Relaxed structures from a DFT study of these cases:
- Pt in place of one Pd atom in the top plane of the Pd(100) surface
- Pt in place of one Pd atom 1.9 Å below the Pd(100) surface
- Pt in place of one Pd atom 3.9 Å below the Pd(100) surface

They can include metastable forms, forms that only their symmetry keeps from distorting, and reference structures, such as a clean host or a free molecule. Many lattices were held, and may come from another functional. Learned potentials proposed many of the starting structures, and made any amorphous part.

A slab (47 Pd and 1 Pt atoms), relaxed in rev-vdW-DF2 with the first 16 atoms held:
48
Lattice="7.8173 0 0 0 7.8173 0 0 0 23.3" pbc="T T F"
Pd 0 0 5.5
Pd 3.909 0 5.5
Pd 1.954 1.954 5.5
Pd 5.863 1.954 5.5
Pd 0 3.909 5.5
Pd 3.909 3.909 5.5
Pd 1.954 5.863 5.5
Pd 5.863 5.863 5.5
Pd 1.954 0 7.454
Pd 5.863 0 7.454
Pd 0 1.954 7.454
Pd 3.909 1.954 7.454
Pd 1.954 3.909 7.454
Pd 5.863 3.909 7.454
Pd 0 5.863 7.454
Pd 3.909 5.863 7.454
Pd 3.912 0 9.404
Pd 7.815 0 9.404
Pd 1.955 1.957 9.404
Pd 5.864 1.956 9.401
Pd 3.91 3.909 9.402
Pd 7.816 3.909 9.402
Pd 1.955 5.86 9.404
Pd 5.863 5.862 9.401
Pd 1.955 0 11.354
Pd 5.863 0 11.369
Pd 3.914 1.96 11.356
Pd 7.812 1.959 11.356
Pd 1.954 3.909 11.368
Pd 5.863 3.909 11.366
Pd 3.914 5.858 11.356
Pd 7.812 5.858 11.356
Pd 3.921 0 13.295
Pd 7.804 0 13.295
Pd 1.954 1.966 13.294
Pd 5.863 1.963 13.332
Pd 3.916 3.909 13.329
Pd 7.809 3.909 13.329
Pd 1.954 5.851 13.294
Pd 5.863 5.855 13.332
Pt 1.953 0 15.164
Pd 1.954 3.909 15.248
Pd 5.862 0 15.25
Pd 0.029 1.926 15.265
Pd 3.879 1.926 15.264
Pd 5.863 3.909 15.26
Pd 0.029 5.891 15.264
Pd 3.879 5.891 15.264

A slab (47 Pd and 1 Pt atoms), relaxed in rev-vdW-DF2 with the first 16 atoms held:
48
Lattice="7.8173 0 0 0 7.8173 0 0 0 23.3" pbc="T T F"
Pd 0 0 5.5
Pd 3.909 0 5.5
Pd 1.954 1.954 5.5
Pd 5.863 1.954 5.5
Pd 0 3.909 5.5
Pd 3.909 3.909 5.5
Pd 1.954 5.863 5.5
Pd 5.863 5.863 5.5
Pd 1.954 0 7.454
Pd 5.863 0 7.454
Pd 0 1.954 7.454
Pd 3.909 1.954 7.454
Pd 1.954 3.909 7.454
Pd 5.863 3.909 7.454
Pd 0 5.863 7.454
Pd 3.909 5.863 7.454
Pd 0 0 9.398
Pd 3.909 0 9.409
Pd 1.955 1.955 9.401
Pd 5.863 1.955 9.401
Pd 0 3.909 9.409
Pd 3.909 3.909 9.403
Pd 1.955 5.863 9.401
Pd 5.863 5.863 9.401
Pd 1.952 0 11.363
Pd 5.866 0 11.363
Pd 0 1.952 11.363
Pd 3.909 1.954 11.358
Pd 1.955 3.908 11.358
Pd 5.863 3.908 11.358
Pd 0 5.865 11.363
Pd 3.909 5.863 11.358
Pt 0 -0.001 13.315
Pd 1.956 1.955 13.311
Pd 5.862 1.955 13.311
Pd 0 3.908 13.313
Pd 3.908 3.908 13.308
Pd 1.956 5.861 13.311
Pd 5.862 5.861 13.311
Pd 3.909 7.816 13.313
Pd 5.863 -0.001 15.245
Pd 0 1.953 15.246
Pd 3.908 1.958 15.247
Pd 1.958 3.908 15.248
Pd 5.858 3.908 15.247
Pd 0 5.863 15.246
Pd 3.909 5.858 15.247
Pd 1.954 7.816 15.246

A slab (47 Pd and 1 Pt atoms), relaxed in rev-vdW-DF2 with the first 16 atoms held:
48
Lattice="7.8173 0 0 0 7.8173 0 0 0 23.3" pbc="T T F"
Pd 0 0 5.5
Pd 3.909 0 5.5
Pd 1.954 1.954 5.5
Pd 5.863 1.954 5.5
Pd 0 3.909 5.5
Pd 3.909 3.909 5.5
Pd 1.954 5.863 5.5
Pd 5.863 5.863 5.5
Pd 1.954 0 7.454
Pd 5.863 0 7.454
Pd 0 1.954 7.454
Pd 3.909 1.954 7.454
Pd 1.954 3.909 7.454
Pd 5.863 3.909 7.454
Pd 0 5.863 7.454
Pd 3.909 5.863 7.454
Pd 0.001 0 9.405
Pd 3.908 0 9.405
Pd 1.954 1.953 9.404
Pd 5.863 1.955 9.402
Pd -0.001 3.909 9.403
Pd 3.91 3.908 9.402
Pd 1.954 5.864 9.404
Pd 5.863 5.862 9.402
Pt 1.954 0 11.364
Pd 5.863 0 11.361
Pd 0.001 1.953 11.361
Pd 3.908 1.953 11.361
Pd 1.954 3.909 11.36
Pd 5.863 3.909 11.359
Pd 0.001 5.864 11.361
Pd 3.908 5.864 11.36
Pd 0 0 13.313
Pd 3.909 -0.001 13.313
Pd 1.954 1.954 13.312
Pd 5.863 1.957 13.313
Pd 3.911 3.908 13.314
Pd 7.814 3.908 13.314
Pd 1.954 5.862 13.312
Pd 5.863 5.86 13.313
Pd 5.863 0 15.238
Pd 3.908 1.954 15.249
Pd 1.954 3.909 15.238
Pd 3.909 5.862 15.25
Pd 1.954 0 15.253
Pd 0 1.954 15.25
Pd 5.863 3.908 15.252
Pd 0 5.862 15.25
